Relaxed crystal structures

Ga2BiSe (I41/amd), relaxed in r2SCAN+rVV10:
{"group": "I4_1/amd", "origin": 2, "cell": {"a": 5.714, "c": 11.336}, "sites": [["Ga", "8e", 0, 0.25, 0.1413], ["Bi", "4a", 0, 0.75, 0.125], ["Se", "4b", 0, 0.25, 0.375]]}

In2BiS (I41/amd), relaxed in r2SCAN+rVV10:
{"group": "I4_1/amd", "origin": 2, "cell": {"a": 5.978, "c": 11.701}, "sites": [["In", "8e", 0, 0.25, 0.1438], ["Bi", "4a", 0, 0.75, 0.125], ["S", "4b", 0, 0.25, 0.375]]}

In2SbSe (I41/amd), relaxed in r2SCAN+rVV10:
{"group": "I4_1/amd", "origin": 2, "cell": {"a": 5.93, "c": 11.839}, "sites": [["In", "8e", 0, 0.25, 0.1305], ["Sb", "4a", 0, 0.75, 0.125], ["Se", "4b", 0, 0.25, 0.375]]}

Ga2BiTe (I41/amd), relaxed in r2SCAN+rVV10:
{"group": "I4_1/amd", "origin": 2, "cell": {"a": 5.872, "c": 11.713}, "sites": [["Ga", "8e", 0, 0.25, 0.1297], ["Bi", "4a", 0, 0.75, 0.125], ["Te", "4b", 0, 0.25, 0.375]]}

Ga2SbSe (I41/amd), relaxed in r2SCAN+rVV10:
{"group": "I4_1/amd", "origin": 2, "cell": {"a": 5.595, "c": 11.111}, "sites": [["Ga", "8e", 0, 0.25, 0.1345], ["Sb", "4a", 0, 0.75, 0.125], ["Se", "4b", 0, 0.25, 0.375]]}
